Relaxed structures from a DFT study of these cases:
- trimethylaluminium adsorbed on a full inhibitor layer of acetic acid (bound by AcOH → C2H3O2* + ½ H2; 6.7 per nm²) on bare Cu(111)
- the reaction [C2H3O2]* + AlMe3 → Me* + [C2H3O2]AlMe2* (AlMe3 = trimethylaluminium) at a full inhibitor layer of acetic acid (bound by AcOH → C2H3O2* + ½ H2; 6.7 per nm²) on bare Cu(111)
- the reaction AlMe3 → AlMe2* + Me* (AlMe3 = trimethylaluminium) at a full inhibitor layer of acetic acid (bound by AcOH → C2H3O2* + ½ H2; 6.7 per nm²) on bare Cu(111)
- trimethylaluminium adsorbed on a full inhibitor layer of acetic acid (bound by AcOH → C2H3O2* + ½ H2; 6.7 per nm²), less one molecule per cell, on bare Cu(111)
- the reaction AlMe3 → AlMe2* + Me* (AlMe3 = trimethylaluminium) at a full inhibitor layer of acetic acid (bound by AcOH → C2H3O2* + ½ H2; 6.7 per nm²), less one molecule per cell, on bare Cu(111)
- the reaction [C2H3O2]* + AlMe3 → Me* + [C2H3O2]AlMe2* (AlMe3 = trimethylaluminium) at a full inhibitor layer of acetic acid (bound by AcOH → C2H3O2* + ½ H2; 6.7 per nm²), less one molecule per cell, on bare Cu(111)
- the reaction AlMe3 → C3H8Al* + H* (by C-H scission; AlMe3 = trimethylaluminium) at a full inhibitor layer of acetic acid (bound by AcOH → C2H3O2* + ½ H2; 6.7 per nm²), less one molecule per cell, on bare Cu(111)

They can include metastable forms and reference structures, such as a clean host or a free molecule. Learned potentials proposed many of the starting structures, and made any amorphous part.

A slab (AlC23Cu108H39O20), relaxed in r2SCAN+rVV10 with the first 54 atoms held:
191
Lattice="13.0813 0 0 -6.5407 11.3288 0 0 0 27.5" pbc="T T F"
Cu 2.907 0 6
Cu 7.267 0 6
Cu 11.628 0 6
Cu 0.727 1.259 6
Cu 5.087 1.259 6
Cu 9.448 1.259 6
Cu -1.454 2.518 6
Cu 2.907 2.518 6
Cu 7.267 2.518 6
Cu 0.727 3.776 6
Cu 5.087 3.776 6
Cu 9.448 3.776 6
Cu -1.454 5.035 6
Cu 2.907 5.035 6
Cu 7.267 5.035 6
Cu -3.634 6.294 6
Cu 0.727 6.294 6
Cu 5.087 6.294 6
Cu -1.454 7.553 6
Cu 2.907 7.553 6
Cu 7.267 7.553 6
Cu -3.634 8.811 6
Cu 0.727 8.811 6
Cu 5.087 8.811 6
Cu -5.814 10.07 6
Cu -1.453 10.07 6
Cu 2.907 10.07 6
Cu 1.454 0 8.055
Cu 5.814 0 8.055
Cu 10.174 0 8.055
Cu -0.727 1.259 8.055
Cu 3.634 1.259 8.055
Cu 7.994 1.259 8.055
Cu 1.454 2.518 8.055
Cu 5.814 2.518 8.055
Cu 10.174 2.518 8.055
Cu -0.727 3.776 8.055
Cu 3.634 3.776 8.055
Cu 7.994 3.776 8.055
Cu -2.907 5.035 8.055
Cu 1.454 5.035 8.055
Cu 5.814 5.035 8.055
Cu -0.727 6.294 8.055
Cu 3.634 6.294 8.055
Cu 7.994 6.294 8.055
Cu -2.907 7.553 8.055
Cu 1.454 7.553 8.055
Cu 5.814 7.553 8.055
Cu -5.087 8.811 8.055
Cu -0.727 8.811 8.055
Cu 3.634 8.811 8.055
Cu -2.907 10.07 8.055
Cu 1.454 10.07 8.055
Cu 5.814 10.07 8.055
Cu 2.162 1.244 10.134
Cu 10.903 1.228 10.094
Cu -0.011 2.49 10.131
Cu 8.704 2.482 10.054
Cu 2.149 3.74 10.082
Cu 6.521 3.76 10.071
Cu 10.877 3.753 10.074
Cu -0.022 5.019 10.077
Cu 4.351 5.012 10.085
Cu 8.735 5.046 10.056
Cu -2.179 6.319 10.074
Cu 2.181 6.259 10.078
Cu 6.546 6.283 10.118
Cu 4.356 7.536 10.125
Cu 8.712 7.545 10.126
Cu -0.005 7.569 10.105
Cu -2.196 8.811 10.141
Cu 2.183 8.774 10.088
Cu -0.001 10.061 10.123
Cu 4.381 10.056 10.12
Cu -2.218 11.318 10.135
Cu 2.154 11.297 10.082
Cu 6.512 1.242 10.151
Cu 4.352 2.49 10.154
Cu 6.542 8.79 10.17
Cu -4.394 10.051 10.17
Cu 6.531 11.304 10.197
Cu -1.508 5.023 12.04
Cu 0.714 6.272 12.05
Cu 9.414 1.211 12.052
Cu 2.873 2.518 12.145
Cu 7.262 2.525 12.133
Cu 11.555 2.527 12.095
Cu 9.391 3.715 12.058
Cu 0.629 3.816 12.131
Cu 5.113 3.754 12.116
Cu 2.882 4.971 12.07
Cu 7.336 4.996 12.075
Cu -3.582 6.285 12.104
Cu 5.086 6.272 12.111
Cu 2.882 7.452 12.132
Cu 2.9 10.037 12.058
Cu -1.432 10.077 12.105
Cu 2.843 -0.001 12.174
Cu 7.288 0.015 12.186
Cu 11.55 0.018 12.238
Cu 0.68 1.282 12.197
Cu 5.078 1.272 12.239
Cu 7.277 7.474 12.203
Cu -1.379 7.561 12.165
Cu -3.642 8.79 12.169
Cu 0.787 8.832 12.152
Cu 5.019 8.757 12.168
Cu 7.172 10.02 12.282
C 8.103 3.833 13.727
O 2.852 3.712 13.848
O 5.224 5.038 13.759
O -2.6 5.578 13.837
O 11.273 2.654 14.019
O 2.402 6.963 14.034
O -1.261 10.139 13.998
O 2.604 0.007 14.113
O 7.996 0.789 14.104
H 7.422 3.086 14.143
H 9.1 3.63 14.141
O 0.703 4.257 14.119
H 7.812 4.812 14.132
O -1.008 7.116 14.12
O -3.651 8.481 14.087
O 4.817 8.803 14.123
O 1.248 8.879 14.089
O 11.188 0.421 14.201
O 5.099 1.037 14.208
O 0.85 1.39 14.166
O 7.612 7.168 14.171
O 6.779 9.877 14.26
C 1.833 3.977 14.577
C -1.735 6.196 14.555
C 1.725 7.853 14.635
C 1.721 0.662 14.72
C 11.239 1.583 14.688
C 8.571 7.806 14.704
C -1.419 11.194 14.673
C 5.739 9.384 14.767
C 5.303 4.841 15.003
C 8.009 0.748 15.353
H 2.949 10.542 15.434
O 5.574 3.691 15.456
H 4.466 6.742 15.481
H -0.888 4.872 15.915
C 5.116 5.993 15.931
C -1.578 5.718 15.967
O 7.418 1.602 16.098
C 2.076 3.986 16.056
H 6.106 6.439 16.056
C 1.483 7.647 16.105
C -1.572 10.961 16.149
C 2.178 10.97 16.068
C 1.729 0.588 16.222
C 11.223 1.768 16.182
C -4.378 7.788 16.204
H 2.868 3.285 16.309
H 2.427 4.983 16.328
H 1.209 6.609 16.276
C 5.572 9.452 16.263
H 1.435 10.199 16.267
H -2.403 10.268 16.281
H -1.051 2.451 16.449
H -2.525 5.36 16.366
H 10.285 2.252 16.469
H 8.478 4.655 16.473
H -3.332 7.892 16.486
H 0.681 8.291 16.458
H 4.522 9.579 16.517
H -0.677 10.471 16.534
H -4.711 10.876 16.526
H 0.829 1.026 16.645
H 2.602 1.118 16.603
H 1.166 3.769 16.612
H -1.153 6.494 16.599
H 8.281 6.885 16.64
H -4.915 8.654 16.595
H 4.8 0.551 16.699
H 11.329 0.828 16.715
H 2.401 7.855 16.661
H 5.903 8.51 16.702
H 6.165 10.259 16.685
Al 6.546 2.988 16.832
H 4.755 5.655 16.903
H 2.572 11.317 17.021
C 7.934 4.281 17.346
H 7.525 5.147 17.88
H 4.289 2.231 17.953
H 8.673 3.828 18.017
C 5.317 2.44 18.265
H 5.666 1.557 18.81
H 5.252 3.25 19.003

A slab (AlC21Cu108H36O18), relaxed in r2SCAN+rVV10 with the first 54 atoms held:
184
Lattice="13.0813 0 0 -6.5407 11.3288 0 0 0 27.5" pbc="T T F"
Cu 2.907 0 6
Cu 7.267 0 6
Cu 11.628 0 6
Cu 0.727 1.259 6
Cu 5.087 1.259 6
Cu 9.448 1.259 6
Cu -1.454 2.518 6
Cu 2.907 2.518 6
Cu 7.267 2.518 6
Cu 0.727 3.776 6
Cu 5.087 3.776 6
Cu 9.448 3.776 6
Cu -1.454 5.035 6
Cu 2.907 5.035 6
Cu 7.267 5.035 6
Cu -3.634 6.294 6
Cu 0.727 6.294 6
Cu 5.087 6.294 6
Cu -1.454 7.553 6
Cu 2.907 7.553 6
Cu 7.267 7.553 6
Cu -3.634 8.811 6
Cu 0.727 8.811 6
Cu 5.087 8.811 6
Cu -5.814 10.07 6
Cu -1.453 10.07 6
Cu 2.907 10.07 6
Cu 1.454 0 8.055
Cu 5.814 0 8.055
Cu 10.174 0 8.055
Cu -0.727 1.259 8.055
Cu 3.634 1.259 8.055
Cu 7.994 1.259 8.055
Cu 1.454 2.518 8.055
Cu 5.814 2.518 8.055
Cu 10.174 2.518 8.055
Cu -0.727 3.776 8.055
Cu 3.634 3.776 8.055
Cu 7.994 3.776 8.055
Cu -2.907 5.035 8.055
Cu 1.454 5.035 8.055
Cu 5.814 5.035 8.055
Cu -0.727 6.294 8.055
Cu 3.634 6.294 8.055
Cu 7.994 6.294 8.055
Cu -2.907 7.553 8.055
Cu 1.454 7.553 8.055
Cu 5.814 7.553 8.055
Cu -5.087 8.811 8.055
Cu -0.727 8.811 8.055
Cu 3.634 8.811 8.055
Cu -2.907 10.07 8.055
Cu 1.454 10.07 8.055
Cu 5.814 10.07 8.055
Cu 2.149 1.243 10.079
Cu 10.908 1.224 10.095
Cu 6.548 1.262 10.109
Cu -0.02 2.483 10.096
Cu 4.375 2.504 10.11
Cu 8.705 2.494 10.056
Cu 2.187 3.76 10.085
Cu 6.524 3.773 10.137
Cu 10.901 3.754 10.084
Cu -0.017 5.039 10.09
Cu 4.335 5.017 10.149
Cu 8.697 5.019 10.079
Cu -2.177 6.291 10.086
Cu 6.512 6.286 10.15
Cu 8.708 7.51 10.081
Cu -2.19 8.793 10.103
Cu 2.165 8.766 10.108
Cu 6.539 8.8 10.124
Cu -0.022 10.05 10.125
Cu 4.359 10.04 10.098
Cu -4.369 10.062 10.105
Cu -2.189 11.325 10.089
Cu 2.136 11.29 10.084
Cu 2.173 6.279 10.165
Cu -0.002 7.54 10.155
Cu 4.337 7.533 10.164
Cu 6.53 11.305 10.164
Cu 9.441 1.192 12.031
Cu 0.678 3.739 12.023
Cu 9.442 3.702 12.03
Cu 2.885 0.003 12.094
Cu 5.161 1.248 12.114
Cu 2.91 2.493 12.059
Cu -1.472 4.981 12.111
Cu 9.474 6.222 12.081
Cu 7.276 7.548 12.147
Cu -3.666 8.757 12.065
Cu 5.086 8.827 12.135
Cu -1.541 10.042 12.115
Cu 2.888 10.07 12.065
Cu 0.66 1.288 12.185
Cu 7.328 2.531 12.161
Cu 11.572 2.488 12.166
Cu 5.094 3.731 12.179
Cu 2.84 4.976 12.197
Cu 7.29 5.056 12.162
Cu 0.673 6.251 12.185
Cu 5.06 6.259 12.183
Cu -1.467 7.567 12.155
Cu 2.87 7.555 12.235
Cu 0.715 8.836 12.165
Cu -5.807 10.119 12.191
Cu 0.742 11.325 12.173
Cu 5.041 11.299 12.211
O 3.131 1.298 13.741
O -2.609 5.495 13.813
O 8.446 8.011 13.848
O 6.196 0.584 13.858
H 10.223 2.206 13.94
O 7.99 2.853 14.022
H -1.013 2.213 14.124
O 2.293 4.48 14.09
O 7.623 5.061 14.119
O 0.445 5.741 14.115
O 4.914 6.001 14.096
O -1.693 7.505 14.142
O 5.295 8.763 14.06
O 0.861 9.03 14.116
O -1.816 10.246 14.081
O 0.969 1.59 14.189
O 5.028 3.758 14.151
O 2.634 7.661 14.206
O -5.298 10.12 14.165
C 2.153 1.468 14.559
C 11.091 2.414 14.589
C 7.87 3.948 14.65
C -2.166 6.438 14.569
C -4.84 9.036 14.588
O 4.874 10.871 14.622
C -1.055 11.111 14.567
C 4.917 4.894 14.692
C 1.276 4.964 14.662
C 1.68 8.29 14.734
H 11.035 3.458 14.887
C 5.048 9.629 14.914
H 2.182 10.995 15.561
Al 10.942 0.888 15.866
C 2.522 1.507 16.005
H 0.314 3.686 16.036
C -2.275 6.199 16.044
C -4.46 8.911 16.033
C -0.934 11.252 16.05
H 3.342 2.216 16.128
C 8.037 3.894 16.143
C 0.993 4.544 16.078
H -3.371 8.846 16.073
H 8.39 1.244 16.2
C 4.778 4.97 16.19
C 1.465 8.152 16.217
C 9.073 0.4 16.299
H 2.899 0.52 16.281
H 5.476 0.969 16.327
H -1.863 5.22 16.288
H -3.332 6.181 16.309
C 4.958 9.173 16.341
H 0.083 10.975 16.33
H 9.029 3.509 16.382
H 3.851 5.499 16.417
H 0.436 7.829 16.378
H 8.21 7.99 16.446
H 4.885 8.088 16.354
H 1.676 1.763 16.633
H 7.311 3.191 16.556
H 1.902 4.232 16.586
H 7.897 4.875 16.588
H 0.502 5.344 16.626
H 5.599 5.564 16.594
H -1.767 6.978 16.609
H -4.8 9.773 16.603
H -1.652 10.619 16.567
H 4.773 3.985 16.651
H 2.163 7.439 16.652
H 1.583 9.124 16.697
H 4.098 9.625 16.835
H 5.848 9.498 16.883
H 0.09 0.389 17.101
H 2.386 11.303 17.299
C 12.239 0.896 17.366
H -0.567 1.912 17.673
H 11.843 0.399 18.258

A slab (AlC21Cu108H36O18), relaxed in r2SCAN+rVV10 with the first 54 atoms held:
184
Lattice="13.0813 0 0 -6.5407 11.3288 0 0 0 27.5" pbc="T T F"
Cu 2.907 0 6
Cu 7.267 0 6
Cu 11.628 0 6
Cu 0.727 1.259 6
Cu 5.087 1.259 6
Cu 9.448 1.259 6
Cu -1.454 2.518 6
Cu 2.907 2.518 6
Cu 7.267 2.518 6
Cu 0.727 3.776 6
Cu 5.087 3.776 6
Cu 9.448 3.776 6
Cu -1.454 5.035 6
Cu 2.907 5.035 6
Cu 7.267 5.035 6
Cu -3.634 6.294 6
Cu 0.727 6.294 6
Cu 5.087 6.294 6
Cu -1.454 7.553 6
Cu 2.907 7.553 6
Cu 7.267 7.553 6
Cu -3.634 8.811 6
Cu 0.727 8.811 6
Cu 5.087 8.811 6
Cu -5.814 10.07 6
Cu -1.453 10.07 6
Cu 2.907 10.07 6
Cu 1.454 0 8.055
Cu 5.814 0 8.055
Cu 10.174 0 8.055
Cu -0.727 1.259 8.055
Cu 3.634 1.259 8.055
Cu 7.994 1.259 8.055
Cu 1.454 2.518 8.055
Cu 5.814 2.518 8.055
Cu 10.174 2.518 8.055
Cu -0.727 3.776 8.055
Cu 3.634 3.776 8.055
Cu 7.994 3.776 8.055
Cu -2.907 5.035 8.055
Cu 1.454 5.035 8.055
Cu 5.814 5.035 8.055
Cu -0.727 6.294 8.055
Cu 3.634 6.294 8.055
Cu 7.994 6.294 8.055
Cu -2.907 7.553 8.055
Cu 1.454 7.553 8.055
Cu 5.814 7.553 8.055
Cu -5.087 8.811 8.055
Cu -0.727 8.811 8.055
Cu 3.634 8.811 8.055
Cu -2.907 10.07 8.055
Cu 1.454 10.07 8.055
Cu 5.814 10.07 8.055
Cu 2.158 1.248 10.087
Cu 10.903 1.211 10.088
Cu 6.547 1.261 10.084
Cu 0.015 2.512 10.098
Cu 4.371 2.507 10.116
Cu 8.722 2.501 10.052
Cu 2.189 3.754 10.098
Cu 6.529 3.783 10.133
Cu 10.887 3.763 10.075
Cu -0.01 5.025 10.121
Cu 4.342 5.02 10.135
Cu 8.708 5.029 10.119
Cu -2.18 6.266 10.092
Cu 2.168 6.286 10.144
Cu -0.016 7.538 10.145
Cu 8.698 7.535 10.1
Cu -2.192 8.791 10.107
Cu 2.16 8.773 10.092
Cu 6.53 8.784 10.12
Cu 4.356 10.034 10.09
Cu -4.366 10.083 10.071
Cu -0.021 10.053 10.115
Cu -2.184 11.319 10.093
Cu 2.142 11.306 10.093
Cu 6.526 11.307 10.129
Cu 6.525 6.275 10.169
Cu 4.345 7.53 10.16
Cu 2.866 10.066 12.047
Cu 2.922 0.042 12.099
Cu 5.171 1.245 12.1
Cu 9.473 1.198 12.076
Cu 2.938 2.474 12.1
Cu 7.315 2.515 12.081
Cu 11.62 2.456 12.053
Cu 0.727 3.729 12.124
Cu 9.476 3.71 12.079
Cu -1.475 4.923 12.133
Cu 2.865 4.996 12.145
Cu -3.634 6.3 12.106
Cu -1.508 7.52 12.148
Cu -3.675 8.844 12.057
Cu 0.687 8.825 12.148
Cu -1.512 10.025 12.131
Cu -5.802 10.076 12.104
Cu 7.287 0 12.155
Cu 0.662 1.25 12.154
Cu 5.099 3.74 12.183
Cu 7.314 5.035 12.222
Cu 0.659 6.295 12.167
Cu 5.046 6.253 12.189
Cu 7.233 7.525 12.195
Cu 2.875 7.564 12.202
Cu 5.067 8.781 12.151
Cu 5.042 11.317 12.193
O 3.032 1.309 13.828
O 8.533 2.804 13.76
O -4.654 9.693 13.787
O 5.161 10.048 13.799
O 6.218 0.648 13.851
O 1.864 4.296 13.883
O -2.572 6.946 13.89
O 0.816 1.286 14.14
O -1.885 4.829 14.105
O 4.946 6.031 14.118
O 0.868 9.053 14.087
O -1.688 10.222 14.108
O 5.017 3.787 14.158
O 7.744 4.839 14.22
O 0.61 6.122 14.162
O 7.491 7.704 14.185
O 2.794 7.907 14.155
C 1.987 1.318 14.578
C 8.177 3.726 14.588
C 1.23 5.138 14.621
C -2.23 5.931 14.596
C -4.963 8.712 14.565
C -0.994 11.15 14.575
C 4.998 4.92 14.716
C 1.799 8.458 14.702
C 5.02 10.173 15.065
H 5.08 8.039 15.321
O 4.823 11.304 15.572
C 5.109 8.948 15.917
C 8.304 3.385 16.036
C -4.495 8.844 15.98
H -3.404 8.906 15.955
C 5.625 0.03 16.053
C 2.226 1.371 16.053
C 1.219 4.873 16.09
C -2.278 6.086 16.084
H -1.356 2.865 16.158
H 9.294 2.971 16.228
C 5.067 4.987 16.217
C 1.693 8.436 16.2
H 2.809 0.496 16.346
H 5.336 1.058 16.279
H 2.836 2.249 16.274
H 7.583 2.596 16.263
H 0.575 4.008 16.269
H 2.22 4.616 16.434
H -3.321 6.209 16.383
H -1.748 6.997 16.365
H -4.868 9.777 16.405
H 0.119 11.234 16.378
H 6.054 5.372 16.48
H 0.659 8.238 16.48
H 6.033 8.998 16.494
H 1.29 1.404 16.604
H -1.855 5.216 16.58
H 0.827 5.722 16.642
H 4.333 5.701 16.592
H 2.358 7.692 16.632
H 8.264 8.003 16.588
H 4.302 8.966 16.649
H 1.954 9.421 16.592
H -1.553 10.658 16.588
H 4.925 4.008 16.672
H 8.118 4.248 16.67
H 8.686 0.378 16.841
C -1.361 2.511 17.196
Al 11.21 0.598 17.351
H -0.361 2.68 17.611
C 9.282 0.318 17.759
H 11.047 3.162 17.765
H -6.127 10.831 18.053
H 2.515 10.692 18.243
H 8.901 1.099 18.427
C 5.948 10.911 18.484
H 5.635 9.896 18.75
H 12.619 0.12 19.431

A slab (AlC21Cu108H36O18), relaxed in r2SCAN+rVV10 with the first 54 atoms held:
184
Lattice="13.0813 0 0 -6.5407 11.3288 0 0 0 27.5" pbc="T T F"
Cu 2.907 0 6
Cu 7.267 0 6
Cu 11.628 0 6
Cu 0.727 1.259 6
Cu 5.087 1.259 6
Cu 9.448 1.259 6
Cu -1.454 2.518 6
Cu 2.907 2.518 6
Cu 7.267 2.518 6
Cu 0.727 3.776 6
Cu 5.087 3.776 6
Cu 9.448 3.776 6
Cu -1.454 5.035 6
Cu 2.907 5.035 6
Cu 7.267 5.035 6
Cu -3.634 6.294 6
Cu 0.727 6.294 6
Cu 5.087 6.294 6
Cu -1.454 7.553 6
Cu 2.907 7.553 6
Cu 7.267 7.553 6
Cu -3.634 8.811 6
Cu 0.727 8.811 6
Cu 5.087 8.811 6
Cu -5.814 10.07 6
Cu -1.453 10.07 6
Cu 2.907 10.07 6
Cu 1.454 0 8.055
Cu 5.814 0 8.055
Cu 10.174 0 8.055
Cu -0.727 1.259 8.055
Cu 3.634 1.259 8.055
Cu 7.994 1.259 8.055
Cu 1.454 2.518 8.055
Cu 5.814 2.518 8.055
Cu 10.174 2.518 8.055
Cu -0.727 3.776 8.055
Cu 3.634 3.776 8.055
Cu 7.994 3.776 8.055
Cu -2.907 5.035 8.055
Cu 1.454 5.035 8.055
Cu 5.814 5.035 8.055
Cu -0.727 6.294 8.055
Cu 3.634 6.294 8.055
Cu 7.994 6.294 8.055
Cu -2.907 7.553 8.055
Cu 1.454 7.553 8.055
Cu 5.814 7.553 8.055
Cu -5.087 8.811 8.055
Cu -0.727 8.811 8.055
Cu 3.634 8.811 8.055
Cu -2.907 10.07 8.055
Cu 1.454 10.07 8.055
Cu 5.814 10.07 8.055
Cu 4.363 0.007 10.096
Cu 2.17 1.247 10.081
Cu 10.894 1.223 10.08
Cu 6.547 1.256 10.105
Cu 0.003 2.497 10.062
Cu 4.371 2.511 10.142
Cu 8.72 2.481 10.071
Cu 2.19 3.767 10.102
Cu 6.513 3.785 10.134
Cu 10.876 3.771 10.088
Cu -0.024 5.039 10.096
Cu 8.692 5.008 10.099
Cu -2.18 6.294 10.091
Cu 8.702 7.512 10.089
Cu -2.167 8.805 10.089
Cu 2.168 8.785 10.132
Cu 6.538 8.791 10.143
Cu 4.356 10.041 10.107
Cu -4.367 10.066 10.077
Cu -0.012 10.058 10.134
Cu 2.165 11.298 10.052
Cu 6.542 11.297 10.125
Cu 4.328 5.028 10.161
Cu 2.167 6.281 10.172
Cu 6.517 6.295 10.164
Cu -0.006 7.534 10.153
Cu 4.332 7.544 10.17
Cu 0.659 3.732 12.041
Cu -3.641 8.796 12.011
Cu 2.903 0.008 12.084
Cu 11.674 0.009 12.15
Cu 5.18 1.25 12.15
Cu 9.499 1.166 12.101
Cu 0.684 1.288 12.139
Cu 2.876 2.484 12.098
Cu 7.292 2.527 12.094
Cu 11.619 2.484 12.063
Cu 9.447 3.666 12.096
Cu -1.501 4.972 12.131
Cu 9.447 6.241 12.082
Cu -1.513 10.088 12.147
Cu 2.902 10.079 12.108
Cu 0.798 11.322 12.122
Cu 5.07 3.758 12.208
Cu 2.814 4.981 12.224
Cu 7.274 5.069 12.182
Cu 0.633 6.241 12.194
Cu 5.05 6.295 12.172
Cu -1.51 7.579 12.162
Cu 2.841 7.553 12.24
Cu 7.3 7.573 12.204
Cu 0.668 8.81 12.163
Cu 5.09 8.856 12.156
Cu -5.769 10.111 12.173
O 8.327 2.941 13.826
O -2.672 5.489 13.819
C 2.334 11.317 13.791
O 2.974 1.574 13.899
O 5.763 0.966 14.062
O 4.949 6.125 14.084
O -1.876 7.552 14.142
O 7.997 7.819 14.088
O 0.675 8.871 14.122
O 5.093 8.964 14.114
O -5.18 10.06 14.103
O -1.917 10.367 14.101
H 7.864 0.066 14.203
H 9.443 0.827 14.206
O 5.004 3.88 14.183
O 2.278 4.577 14.158
O 7.569 5.006 14.19
O 0.397 5.794 14.153
O 2.585 7.698 14.217
H 2.783 10.403 14.197
O 0.89 1.538 14.619
C 7.921 3.885 14.598
C -2.296 6.461 14.573
C -4.943 8.941 14.645
C 4.934 5.029 14.7
C 1.277 5.095 14.725
C 1.598 8.277 14.741
O 5.291 11.088 14.72
C -1.254 11.282 14.655
C 2.154 1.588 14.834
H 10.389 2.551 14.803
H -1.271 3.548 14.796
C 5.156 9.828 14.989
C 11.313 2.744 15.35
Al -0.608 1.202 15.619
C -2.401 6.227 16.049
C -4.402 8.966 16.048
H -3.313 8.988 15.951
C 7.838 3.542 16.055
C -0.933 11.147 16.12
C 2.704 1.654 16.223
H 3.649 2.193 16.18
H 6.933 2.941 16.179
C 1.088 4.821 16.198
C 4.83 5.153 16.198
C 1.524 8.317 16.248
H 0.105 10.815 16.187
H 11.015 3.166 16.318
H 0.43 3.954 16.299
H -1.833 5.332 16.3
H -3.445 6.03 16.296
H 8.691 2.935 16.351
H 3.974 5.79 16.427
H 4.776 8.324 16.429
C 5.029 9.382 16.417
H 2.9 0.633 16.558
H 5.532 0.78 16.626
H 5.724 5.661 16.564
H -2.034 7.083 16.61
H 8.389 8.073 16.597
H 0.494 8.162 16.57
H 1.83 9.312 16.584
H -4.725 9.865 16.57
H -1.564 10.401 16.6
H 4.728 4.187 16.687
H 7.763 4.436 16.67
H 2.037 4.597 16.679
H 0.597 5.662 16.683
H 2.189 7.581 16.697
H 2.014 2.114 16.923
H 5.966 9.552 16.948
H 4.263 9.968 16.928
C -0.202 0.834 17.518
H 0.583 0.11 17.75
H 11.973 0.495 18.033
H 0.081 1.772 18.013
